Relaxed crystal structures

ZnSb2 (I41/amd), relaxed in r2SCAN+rVV10:
{"group": "I4_1/amd", "origin": 1, "cell": {"a": 4.444, "c": 18.166}, "sites": [["Zn", "4a", 0, 0, 0], ["Sb", "8e", 0, 0, 0.3253]]}

ZnSb2 (C2221), relaxed in r2SCAN+rVV10:
{"group": "C222_1", "cell": {"a": 6.366, "b": 10.43, "c": 5.843}, "sites": [["Zn", "4b", 0, 0.2725, 0.25], ["Sb", "8c", 0.1577, 0.1268, 0.9222]]}

ZnSb2 (P42/mnm), relaxed in r2SCAN+rVV10:
{"group": "P4_2/mnm", "cell": {"a": 6.158, "c": 10.685}, "sites": [["Zn", "4d", 0, 0.5, 0.25], ["Sb", "8j", 0.1634, 0.1634, 0.1329]]}

K2ZnSb4 (I-42d), relaxed in PBE:
{"group": "I-42d", "cell": {"a": 6.775, "c": 21.531}, "sites": [["K", "8d", 0.6452, 0.25, 0.125], ["Zn", "4a", 0, 0, 0], ["Sb", "16e", 0.1389, 0.3252, 0.0637]]}

Na2ZnSb4 (I-42d), relaxed in PBE:
{"group": "I-42d", "cell": {"a": 6.294, "c": 22.219}, "sites": [["Na", "8d", 0.6596, 0.25, 0.125], ["Zn", "4a", 0, 0, 0], ["Sb", "16e", 0.1627, 0.328, 0.0653]]}

Cs2ZnSb4 (I-42d), relaxed in PBE:
{"group": "I-42d", "cell": {"a": 7.236, "c": 20.961}, "sites": [["Cs", "8d", 0.6277, 0.25, 0.125], ["Zn", "4a", 0, 0, 0], ["Sb", "16e", 0.1187, 0.3236, 0.0625]]}

K2ZnSb4 (I-42d), relaxed in r2SCAN+rVV10:
{"group": "I-42d", "cell": {"a": 6.667, "c": 20.888}, "sites": [["K", "8d", 0.6439, 0.25, 0.125], ["Zn", "4a", 0, 0, 0], ["Sb", "16e", 0.1414, 0.3266, 0.0625]]}
